Relaxed structures from a DFT study of these cases:
- an O vacancy with added F near the interface of amorphous HfO2 on amorphous InGa3Zn2O8
- an O vacancy near the interface of amorphous HfO2 on amorphous InGa3Zn2O8

They can include metastable forms and reference structures, such as a clean host or a free molecule. Learned potentials proposed many of the starting structures, and made any amorphous part.

A periodic cell (FGa30Hf40In10O160Zn20, net moment 1 μB), relaxed in r2SCAN:
261
Lattice="11 0 0 0 11 0 0 0 25.96" pbc="T T T"
O 6.36 8.356 0.005
Ga 0.889 4.855 0.197
O 0.666 1.328 0.366
Ga 1.857 9.328 0.537
O 4.317 10.986 0.641
O 4.537 5.721 0.701
O 0.706 7.918 0.745
O 3.517 8.453 0.903
Zn 4.777 1.881 1.015
O 10.278 5.821 0.971
In 9.752 2.453 1.106
O 7.686 9.975 1.355
Zn 7.287 0.865 1.743
O 1.858 5.465 1.702
O 7.194 5.874 1.73
Zn 7.106 7.977 1.812
In 9.784 9.837 1.853
O 1.041 10.322 1.917
Ga 1.41 1.268 2.123
Zn 5.76 4.56 2.113
Ga 4.524 9.768 2.085
O 3.164 2.005 2.188
O 6.231 2.608 2.171
Ga 0.536 6.752 2.274
O 9.08 7.787 2.336
O 0.596 3.007 2.394
In 3.49 6.759 2.439
O 9.358 0.872 2.49
Ga 8.917 5.599 2.535
O 8.904 3.717 2.576
Zn 2.652 3.818 2.71
O 5.247 8.066 2.865
O 5.769 0.049 2.998
O 1.727 7.842 3.16
O 4.261 4.902 3.366
O 3.349 10.15 3.459
O 10.614 5.785 3.573
Zn 4.057 0.987 3.717
Zn 7.584 2.837 3.655
Ga 1.515 9.647 3.73
Ga 0.185 4.056 3.893
O 10.319 9.641 4.001
O 1.189 0.731 4.058
O 8.193 6.047 4.291
In 10.1 0.793 4.519
In 9.084 7.94 4.495
Ga 6.756 10.633 4.473
O 1.922 4.248 4.57
Ga 5.456 7.867 4.716
O 7.118 8.868 4.684
O 8.024 0.968 4.938
O 3.482 6.89 4.878
O 10.251 2.956 5.038
O 6.605 3.557 5.097
Ga 3.485 5.045 5.162
O 3.696 1.952 5.275
Ga 7.228 5.183 5.548
O 1.636 9.31 5.596
O 5.901 6.42 5.72
O 5.88 0.213 5.984
In 1.916 1.225 6.02
Ga 2.767 8.009 6.133
Zn 5.071 2.893 6.172
O 4.585 8.676 6.347
O 9.75 7.889 6.461
O 10.829 0.316 6.558
Zn 0.029 9.305 6.685
Ga 7.456 1.086 6.773
Ga 10.455 3.388 6.809
O 4.085 4.518 6.842
Ga 4.749 10.361 7.125
O 1.072 2.646 7.305
O 10.542 5.136 7.297
O 7.947 5.179 7.271
O 3.041 0.001 7.4
Zn 5.664 7.212 7.419
O 6.315 2.308 7.568
O 9.098 2.298 7.565
Ga 9.125 6.606 7.624
O 2.041 7.422 7.717
O 8.321 10.732 7.777
Ga 9.932 0.611 8.209
O 7.41 7.632 8.232
Zn 0.934 5.87 8.285
O 5.785 10.392 8.629
In 7.699 3.59 8.663
O 0.392 9.81 8.661
Ga 4.208 4.651 8.778
O 4.549 6.636 8.883
Ga 7.453 9.403 8.866
Ga 2.199 10.32 8.901
Zn 1.772 2.645 9.018
O 3.772 2.854 9.148
Zn 5.458 1.53 9.179
O 10.204 6.894 9.212
Ga 2.856 7.376 9.46
O 6.017 4.602 9.586
O 2.37 5.454 9.604
O 3.47 9.163 9.569
O 1.949 0.763 9.965
O 9.91 0.989 10.036
Ga 10.719 8.684 10.02
O 7.186 2.021 10.061
O 8.944 9.313 10.137
In 6.324 6.625 10.193
O 8.865 4.153 10.429
O 6.426 8.814 10.492
O 1.341 7.836 10.606
O 1.116 3.131 10.746
Ga 9.554 5.865 10.676
Ga 4.872 9.884 10.671
O 4.842 0.708 10.792
Ga 8.307 0.91 11.01
Zn 0.494 0.44 11.142
In 3.303 1.985 11.217
O 8.145 6.844 11.195
Ga 1.828 4.783 11.416
Zn 7.191 3.454 11.508
O 3.528 4.013 11.69
O 10.973 5.324 11.684
Ga 7.953 8.78 11.706
O 5.047 6.688 11.847
O 0.076 9.599 11.861
In 10.24 3.146 12.007
O 7.696 10.656 12.208
O 4.508 9.377 12.384
O 8.306 2.095 12.489
Ga 4.712 5.069 12.52
Ga 1.117 8.034 12.501
O 10.917 1.282 12.793
O 2.101 6.318 12.833
O 2.745 0.915 12.908
O 6.235 4.145 12.932
Zn 5.672 8.052 13.178
O 1.255 3.705 13.31
O 10.567 7.396 13.405
O 7.58 8.219 13.405
Zn 10.329 10.407 13.454
Zn 3.438 10.216 13.629
O 9.681 4.203 13.797
Hf 0.237 5.513 13.873
Hf 7.37 0.799 14.067
Hf 1.488 1.911 14.092
O 2.075 8.62 14.067
O 4.305 5.236 14.372
Zn 8.883 7.384 14.567
O 5.67 2.022 14.658
Hf 3.156 6.907 14.708
O 8.893 10.673 14.724
O 4.886 7.94 14.945
Hf 5.78 4.018 15.001
O 0.529 10.866 15.037
O 6.082 10.615 15.231
O 8.388 2.13 15.325
O 1.647 5.645 15.381
O 2.933 2.395 15.491
O 3.28 10.564 15.521
O 7.366 5.056 15.557
O 10.072 5.935 15.615
O 0.247 2.3 15.69
Hf 9.174 4.043 15.812
Hf 9.891 0.864 16.085
Hf 4.569 0.994 16.09
Hf 1.525 9.471 16.13
O 7.91 7.798 16.212
Hf 6.142 8.863 16.394
O 2.654 7.674 16.586
O 10.95 8.117 16.691
O 5.398 3.934 16.964
Hf 1.785 3.013 17.13
O 10.959 4.149 17.096
Hf 0.681 6.233 17.099
O 5.431 7.204 17.52
O 10.144 10.396 17.467
O 5.911 1.214 17.589
O 8.438 4.316 17.704
Hf 6.87 5.689 17.729
Hf 9.111 8.524 17.767
O 7.468 9.746 17.776
O 3.468 1.903 17.878
O 9.482 1.865 17.861
O 4.929 9.729 17.899
O 2.16 10.074 17.868
O 2.192 4.827 18.028
Hf 3.66 8.11 18.405
O 1.007 1.755 18.495
O 8.208 6.879 18.716
Hf 5.259 2.876 18.752
Hf 10.014 3.673 18.913
O 10.738 5.765 18.926
O 1.645 7.495 18.966
Hf 10.097 0.444 19.206
Hf 6.417 10.924 19.177
Hf 2.647 0.5 19.275
O 6.012 4.841 19.317
O 10.174 8.4 19.528
O 3.828 6.528 19.697
O 6.881 2.131 19.759
Hf 1.792 5.608 19.93
O 8.425 10.656 19.925
O 4.592 0.951 19.992
O 3.231 9.434 20.079
O 0.785 10.777 20.127
O 0.71 3.89 20.312
O 8.809 4.507 20.282
O 4.168 3.479 20.39
O 9.795 2.078 20.487
Hf 9.45 6.523 20.455
Hf 0.973 8.769 20.508
O 6.111 9.697 20.824
O 2.293 1.633 21.095
Hf 4.826 5.357 21.083
Hf 7.65 3.155 21.307
O 0.444 6.776 21.272
O 8.127 7.795 21.342
Hf 0.494 2.319 21.558
O 2.704 5.529 21.768
Hf 4.404 9.051 21.81
F 7.465 0.823 21.938
Hf 4.133 1.974 21.895
O 6.712 4.962 21.883
O 10.307 9.567 21.927
Hf 8.135 9.82 21.856
O 5.322 7.196 22.005
O 2.305 8.422 22.151
O 9.176 5.735 22.45
O 4.279 10.982 22.486
O 5.999 2.544 22.657
O 4.284 4.027 22.863
Hf 7.276 6.737 22.883
O 8.671 2.862 23.043
O 0.442 3.51 23.137
Hf 1.652 6.747 23.071
O 0.472 0.953 23.232
O 7.207 8.782 23.485
O 8.832 10.691 23.676
Hf 10.767 10.14 23.771
Hf 9.625 4.461 23.933
O 0.31 8.169 23.939
O 3.162 1.727 23.967
O 4.322 8.962 23.993
O 5.828 5.987 24.445
O 3.138 6.379 24.405
Hf 7.12 2.255 24.472
O 0.345 5.785 24.534
Hf 3.962 10.902 24.529
O 6.116 0.342 24.672
Hf 1.271 2.211 24.656
O 8.533 6.531 24.698
Hf 4.174 4.538 24.873
O 1.961 10.267 24.934
O 8.035 3.949 25.177
Hf 7.543 9.98 25.176
Hf 4.686 7.505 25.307
Hf 10.22 7.365 25.427
O 5.406 3.026 25.454
O 10.692 3.503 25.54
O 2.362 3.84 25.466
O 9.681 9.38 25.637
Zn 7.204 5.563 25.816
O 8.21 1.304 25.935

A periodic cell (FGa30Hf40In10O160Zn20, charge +1), relaxed in r2SCAN:
261
Lattice="11 0 0 0 11 0 0 0 25.96" pbc="T T T"
O 6.272 8.435 0.029
O 0.574 1.308 0.334
Ga 0.819 4.842 0.269
Ga 1.805 9.305 0.58
O 4.49 5.735 0.74
O 4.293 10.986 0.663
O 0.611 7.933 0.779
O 3.46 8.457 0.928
Zn 4.748 1.9 0.983
O 10.226 5.812 1.008
In 9.671 2.447 1.084
O 7.651 9.982 1.429
O 1.81 5.494 1.74
O 7.16 5.875 1.724
Zn 7.235 0.897 1.793
Zn 7.062 7.96 1.808
In 9.758 9.855 1.897
O 1 10.345 1.923
Ga 1.36 1.296 2.093
O 3.121 2.02 2.149
Zn 5.716 4.579 2.147
Ga 4.503 9.774 2.103
O 6.176 2.628 2.174
Ga 0.489 6.775 2.313
O 9.053 7.802 2.315
O 0.552 3.038 2.358
O 9.317 0.893 2.49
Ga 8.877 5.593 2.549
In 3.447 6.77 2.481
O 8.848 3.716 2.562
Zn 2.631 3.825 2.713
O 5.223 8.079 2.868
O 5.74 0.07 3.014
O 1.684 7.88 3.172
O 4.226 4.901 3.383
O 3.323 10.179 3.46
O 10.567 5.796 3.599
Zn 4.031 1.025 3.69
Zn 7.546 2.854 3.671
Ga 1.494 9.691 3.735
Ga 0.164 4.067 3.885
O 1.161 0.772 4.036
O 10.284 9.666 4.019
O 8.136 6.074 4.28
In 10.079 0.83 4.52
In 9.054 7.953 4.492
Ga 6.736 10.662 4.487
O 1.892 4.247 4.57
Ga 5.454 7.888 4.715
O 7.102 8.898 4.69
O 8.008 1.003 4.934
O 3.454 6.895 4.861
O 10.219 2.984 5.032
O 6.577 3.583 5.103
O 3.683 1.999 5.247
Ga 3.455 5.046 5.169
Ga 7.204 5.203 5.565
O 1.626 9.357 5.591
O 5.88 6.446 5.729
O 5.875 0.264 5.992
In 1.906 1.272 5.998
Ga 2.75 8.039 6.096
Zn 5.061 2.897 6.187
O 4.566 8.71 6.316
O 9.745 7.911 6.446
O 10.828 0.358 6.54
Zn 0.006 9.343 6.655
Ga 7.476 1.126 6.776
Ga 10.437 3.415 6.804
O 4.072 4.533 6.834
Ga 4.735 10.391 7.106
O 1.057 2.678 7.299
O 7.952 5.191 7.272
O 10.537 5.163 7.285
O 3.038 0.056 7.375
Zn 5.657 7.271 7.411
O 6.335 2.34 7.578
O 9.101 2.323 7.585
Ga 9.132 6.622 7.609
O 2.03 7.442 7.675
O 8.344 10.773 7.782
Ga 9.969 0.635 8.217
O 7.424 7.654 8.208
Zn 0.936 5.896 8.255
O 0.38 9.87 8.633
O 5.8 10.389 8.591
In 7.705 3.621 8.702
Ga 4.216 4.688 8.758
Ga 7.469 9.425 8.831
O 4.557 6.682 8.873
Ga 2.193 10.372 8.87
Zn 1.776 2.683 9
O 3.781 2.883 9.107
Zn 5.518 1.534 9.159
O 10.21 6.927 9.196
Ga 2.863 7.416 9.396
O 3.471 9.203 9.496
O 6.011 4.638 9.551
O 2.386 5.479 9.557
O 1.972 0.804 9.956
Ga 10.727 8.723 9.987
O 9.964 1.039 10.054
O 7.199 2.074 10.117
In 6.367 6.639 10.149
O 8.955 9.374 10.118
O 8.86 4.178 10.475
O 1.361 7.871 10.539
O 6.437 8.823 10.454
Ga 4.881 9.889 10.603
O 4.872 0.703 10.732
Ga 9.574 5.885 10.665
O 1.169 3.167 10.756
Ga 8.34 0.922 10.977
In 3.384 2.042 11.126
Zn 0.552 0.503 11.178
O 8.179 6.887 11.177
Ga 1.89 4.857 11.369
Zn 7.301 3.464 11.647
O 0.015 5.348 11.64
O 3.572 4.061 11.655
Ga 7.952 8.828 11.661
O 0.137 9.65 11.799
O 5.17 6.633 11.851
In 10.367 3.113 12.019
O 7.651 10.704 12.168
O 4.473 9.34 12.301
Ga 1.198 8.088 12.425
O 8.481 2.064 12.492
Ga 4.811 5.026 12.525
O 2.125 6.362 12.75
O 2.98 1.039 12.891
O 0.178 1.304 12.934
O 6.169 3.932 13.061
Zn 5.684 8.065 13.097
O 1.327 3.802 13.329
O 10.625 7.478 13.327
O 7.577 8.286 13.357
Zn 3.434 10.241 13.533
Zn 10.479 10.387 13.453
O 9.704 4.238 13.723
Hf 0.236 5.574 13.788
Hf 7.513 0.806 14.039
O 2.165 8.651 13.98
Hf 1.829 2.088 14.089
O 4.282 5.281 14.327
Zn 9.01 7.608 14.448
Hf 3.157 6.945 14.636
O 8.972 10.678 14.656
O 5.88 1.923 14.842
O 4.931 7.918 14.892
Hf 5.461 3.866 15.142
O 0.41 10.498 15.149
O 6.198 10.518 15.234
O 8.671 2.125 15.294
O 1.653 5.705 15.271
O 3.394 2.727 15.407
O 3.183 10.744 15.402
O 10.038 6.011 15.527
Hf 9.061 4.134 15.691
O 7.172 4.893 15.665
O 0.806 1.964 15.823
Hf 10.082 0.81 16.048
Hf 4.711 0.799 16.129
O 8.063 7.967 16.075
Hf 1.677 9.483 16.246
Hf 6.202 8.719 16.251
O 2.709 7.646 16.593
O 0.01 4.119 16.869
O 0.024 8.143 16.852
Hf 0.646 6.209 16.961
Hf 1.993 3.143 17.1
O 5.357 3.862 17.18
O 5.581 6.984 17.459
O 4.732 9.642 17.457
O 9.683 10.426 17.478
O 5.945 0.976 17.729
O 8.588 4.239 17.67
O 3.512 1.855 17.834
O 9.76 1.877 17.832
Hf 9.114 8.433 17.768
Hf 6.916 5.368 17.853
O 1.838 10.477 17.873
O 2.148 5.001 17.963
O 7.299 9.38 18.134
Hf 3.907 7.695 18.422
O 1.15 2.317 18.684
O 8.241 6.764 18.685
Hf 10.264 3.701 18.838
O 10.811 5.882 18.85
Hf 5.293 2.63 18.855
Hf 5.852 10.389 19.08
Hf 9.69 0.49 19.202
O 1.904 7.704 19.242
Hf 2.431 0.728 19.37
O 6.449 4.288 19.478
O 3.909 6.069 19.628
O 10.013 8.657 19.619
O 7.208 1.963 19.762
O 7.648 0.558 19.858
Hf 1.74 5.728 19.942
O 4.785 8.78 19.864
O 4.574 0.878 19.994
O 0.406 0.103 20.13
O 8.977 4.586 20.218
O 9.727 2.179 20.427
O 4.316 3.389 20.501
O 0.655 4.058 20.464
Hf 9.448 6.547 20.457
O 2.657 10.017 20.492
Hf 0.898 8.996 20.593
O 2.293 1.777 21.223
Hf 7.692 3.397 21.23
O 0.355 6.903 21.266
F 6.382 10.001 21.291
Hf 4.627 5.295 21.387
O 8.04 7.762 21.37
Hf 0.432 2.329 21.544
O 2.597 5.653 21.791
Hf 4.081 9.068 21.819
O 6.605 4.942 22.008
Hf 4.183 2.002 22.058
O 5.226 7.192 22.087
Hf 8.227 9.625 22.11
O 10.287 9.61 22.065
O 2.206 8.427 22.258
O 9.081 5.721 22.444
O 6.23 2.187 22.454
O 4.224 10.96 22.533
O 8.676 2.893 22.941
O 4.155 3.972 22.985
Hf 7.205 6.669 22.955
Hf 1.525 6.741 23.142
O 0.41 3.517 23.165
O 0.421 0.969 23.251
O 7.429 8.694 23.651
O 8.729 10.854 23.671
Hf 9.593 4.441 23.94
Hf 10.766 10.204 23.948
O 0.195 8.189 23.994
O 4.261 8.93 24.021
O 3.14 1.689 24.075
Hf 7.075 2.191 24.363
O 3.06 6.38 24.428
O 5.79 5.973 24.495
O 6.046 0.301 24.644
O 0.263 5.8 24.589
Hf 3.922 10.853 24.577
Hf 1.236 2.241 24.66
O 8.49 6.418 24.737
Hf 4.103 4.503 24.892
O 1.854 10.223 24.952
O 8.009 3.851 25.144
Hf 7.501 10.057 25.308
O 5.4 2.993 25.39
Hf 4.625 7.48 25.351
O 2.299 3.84 25.536
Hf 10.117 7.362 25.483
O 10.635 3.509 25.556
O 9.624 9.442 25.653
Zn 7.157 5.42 25.842
O 8.112 1.229 25.929

A periodic cell (FGa30Hf40In10O160Zn20, charge +1), relaxed in r2SCAN:
261
Lattice="11 0 0 0 11 0 0 0 25.96" pbc="T T T"
O 8.121 1.436 0.008
O 6.318 8.366 0.019
Ga 0.822 4.811 0.272
O 0.624 1.347 0.428
Ga 1.823 9.339 0.569
O 4.465 5.757 0.703
O 4.241 10.969 0.671
O 0.559 8.023 0.85
O 3.466 8.434 0.902
O 10.265 5.816 0.995
In 9.765 2.419 1.137
Zn 4.743 1.824 1.159
O 7.708 9.979 1.294
O 7.18 5.754 1.632
O 1.827 5.494 1.731
Zn 7.292 0.831 1.774
Zn 7.076 7.919 1.787
In 9.789 9.794 1.836
O 1.05 10.344 1.95
Ga 4.499 9.736 2.097
Ga 1.396 1.277 2.169
O 3.142 1.993 2.273
O 6.242 2.541 2.255
Zn 5.829 4.483 2.276
Ga 0.514 6.759 2.314
O 8.995 7.762 2.315
O 0.597 3.048 2.413
O 9.352 0.835 2.498
Ga 8.89 5.579 2.516
In 3.471 6.752 2.47
O 8.892 3.697 2.575
Zn 2.632 3.821 2.744
O 5.251 8.034 2.851
O 5.758 10.995 2.994
O 1.72 7.837 3.183
O 4.258 4.888 3.373
O 3.35 10.109 3.497
O 10.566 5.806 3.603
Zn 7.648 2.769 3.72
Ga 1.501 9.637 3.746
Zn 4.046 0.933 3.784
Ga 0.169 4.078 3.925
O 10.311 9.6 3.978
O 1.174 0.73 4.08
O 8.105 6.043 4.231
In 10.095 0.757 4.53
In 9.064 7.906 4.483
Ga 6.748 10.614 4.48
O 1.906 4.29 4.59
Ga 5.455 7.851 4.717
O 7.11 8.854 4.696
O 8.018 0.962 4.932
O 3.492 6.894 4.868
O 10.227 2.954 5.037
O 6.575 3.562 5.065
Ga 3.486 5.049 5.184
O 3.675 1.957 5.296
Ga 7.213 5.173 5.544
O 1.627 9.308 5.607
O 5.891 6.41 5.733
O 5.871 0.221 5.975
In 1.905 1.205 6.044
Ga 2.773 8.014 6.128
Zn 5.065 2.888 6.178
O 4.589 8.672 6.345
O 9.747 7.868 6.441
O 10.822 0.296 6.552
Zn 0.023 9.279 6.697
Ga 7.457 1.079 6.779
Ga 10.444 3.381 6.812
O 4.087 4.516 6.851
Ga 4.754 10.354 7.124
O 7.961 5.164 7.249
O 1.051 2.626 7.313
O 10.549 5.128 7.298
Zn 5.671 7.217 7.426
O 3.047 10.988 7.4
O 6.322 2.311 7.56
O 9.091 2.285 7.559
Ga 9.132 6.596 7.62
O 2.054 7.413 7.708
O 8.332 10.721 7.764
Ga 9.94 0.605 8.206
O 7.426 7.62 8.228
Zn 0.946 5.863 8.279
O 5.806 10.391 8.613
In 7.705 3.592 8.66
O 0.404 9.811 8.655
Ga 4.216 4.652 8.788
O 4.565 6.636 8.893
Ga 7.467 9.395 8.853
Ga 2.212 10.313 8.906
Zn 1.784 2.65 9.011
O 3.786 2.848 9.136
Zn 5.477 1.52 9.168
O 10.22 6.899 9.2
Ga 2.871 7.374 9.449
O 6.03 4.602 9.592
O 2.387 5.448 9.594
O 3.489 9.16 9.566
O 1.969 0.767 9.957
O 9.924 0.996 10.029
Ga 10.735 8.686 10.014
O 7.195 2.029 10.057
O 8.961 9.322 10.126
In 6.346 6.623 10.195
O 8.881 4.159 10.422
O 6.443 8.811 10.477
O 1.361 7.837 10.589
O 1.134 3.134 10.741
Ga 9.575 5.87 10.666
Ga 4.89 9.876 10.669
O 4.867 0.698 10.78
Ga 8.318 0.914 10.995
Zn 0.511 0.458 11.131
In 3.337 1.986 11.189
O 8.169 6.85 11.189
Ga 1.855 4.785 11.41
Zn 7.213 3.46 11.51
O 3.561 4.018 11.667
O -0.001 5.335 11.67
Ga 7.968 8.793 11.685
O 0.113 9.612 11.839
O 5.09 6.682 11.865
In 10.263 3.15 11.984
O 7.691 10.669 12.191
O 4.54 9.368 12.385
O 8.343 2.098 12.474
Ga 4.744 5.058 12.514
Ga 1.163 8.051 12.48
O 10.969 1.303 12.794
O 2.135 6.337 12.817
O 2.802 0.927 12.893
O 6.252 4.119 12.952
Zn 5.708 8.05 13.187
O 1.306 3.742 13.29
O 10.613 7.424 13.388
O 7.61 8.241 13.383
Zn 10.376 10.411 13.434
Zn 3.493 10.241 13.62
O 9.716 4.215 13.773
Hf 0.264 5.534 13.85
Hf 7.41 0.81 14.05
Hf 1.556 1.951 14.052
O 2.125 8.632 14.057
O 4.317 5.234 14.364
Zn 8.933 7.435 14.522
O 5.715 2.018 14.68
Hf 3.194 6.913 14.69
O 8.928 10.685 14.689
Hf 5.767 4.013 15.015
O 4.926 7.953 14.961
O 0.561 10.831 15.014
O 8.448 2.151 15.279
O 6.142 10.635 15.291
O 1.675 5.655 15.355
O 3.02 2.429 15.461
O 3.338 10.588 15.515
O 7.344 5.082 15.56
O 10.08 5.969 15.589
O 0.358 2.26 15.674
Hf 9.157 4.087 15.767
Hf 9.942 0.872 16.044
Hf 4.615 1.008 16.112
O 7.949 7.887 16.147
Hf 1.577 9.464 16.081
Hf 6.175 8.87 16.407
O 2.693 7.66 16.576
O 0.009 8.13 16.671
O 5.421 3.92 16.997
O 10.977 4.149 17.024
Hf 1.828 3.02 17.08
Hf 0.716 6.238 17.07
O 10.107 10.392 17.431
O 5.468 7.199 17.522
O 5.943 1.231 17.669
O 8.438 4.283 17.675
Hf 6.86 5.654 17.735
Hf 9.149 8.502 17.711
O 9.493 1.853 17.791
O 2.216 10.057 17.837
O 3.486 1.909 17.868
O 4.967 9.726 17.948
O 7.499 9.706 17.902
O 2.203 4.824 18.015
O 1.02 1.761 18.429
Hf 3.67 8.116 18.395
O 8.233 6.858 18.649
Hf 5.241 2.876 18.805
Hf 10.053 3.667 18.833
O 10.764 5.774 18.878
O 1.658 7.492 18.959
Hf 10.046 0.43 19.178
Hf 2.556 0.507 19.225
Hf 6.389 10.904 19.203
O 6.019 4.819 19.351
O 10.145 8.417 19.52
O 3.854 6.519 19.666
Hf 1.803 5.594 19.917
O 4.49 0.935 20.014
O 6.803 2.142 19.952
O 0.742 10.713 20.023
O 3.219 9.406 20.091
O 8.354 10.806 20.099
O 8.833 4.572 20.188
O 9.818 2.103 20.296
O 0.681 3.923 20.332
O 4.11 3.487 20.424
Hf 9.471 6.541 20.403
Hf 0.988 8.752 20.495
O 6.126 9.778 20.945
O 2.115 1.608 21.121
Hf 4.806 5.383 21.065
O 0.458 6.761 21.248
Hf 7.74 3.317 21.279
O 8.046 7.736 21.283
Hf 0.302 2.46 21.666
Hf 3.934 1.875 21.819
O 2.741 5.538 21.753
Hf 4.362 9.025 21.837
Hf 8.126 9.654 21.805
O 6.71 4.955 21.89
O 10.315 9.496 21.912
O 5.309 7.19 22.006
O 2.294 8.41 22.163
O 9.203 5.853 22.436
O 9.392 3.099 22.49
O 4.221 10.959 22.508
F 7.361 1.647 22.646
O 5.496 2.899 22.897
Hf 7.28 6.684 22.933
O 4.428 3.921 22.97
Hf 1.647 6.723 23.056
O 0.756 3.622 23.237
O 0.354 1.002 23.291
O 7.191 8.69 23.495
O 8.736 10.652 23.555
Hf 10.708 10.134 23.746
Hf 9.778 4.493 23.823
O 3.121 1.69 24.004
O 0.325 8.171 23.955
O 4.266 8.936 24
O 3.138 6.328 24.38
O 5.824 5.971 24.474
Hf 6.864 2.195 24.596
O 7.956 3.906 24.62
O 0.376 5.812 24.589
Hf 3.885 10.867 24.563
O 6.04 0.265 24.707
Hf 1.274 2.189 24.694
O 8.53 6.527 24.743
Hf 4.085 4.567 25.029
O 1.894 10.274 24.955
Hf 7.517 9.918 25.146
Hf 4.674 7.489 25.314
Hf 10.217 7.365 25.428
O 10.608 3.505 25.532
O 5.311 3.025 25.623
O 2.33 3.8 25.617
O 9.639 9.402 25.555
Zn 7.255 5.385 25.735
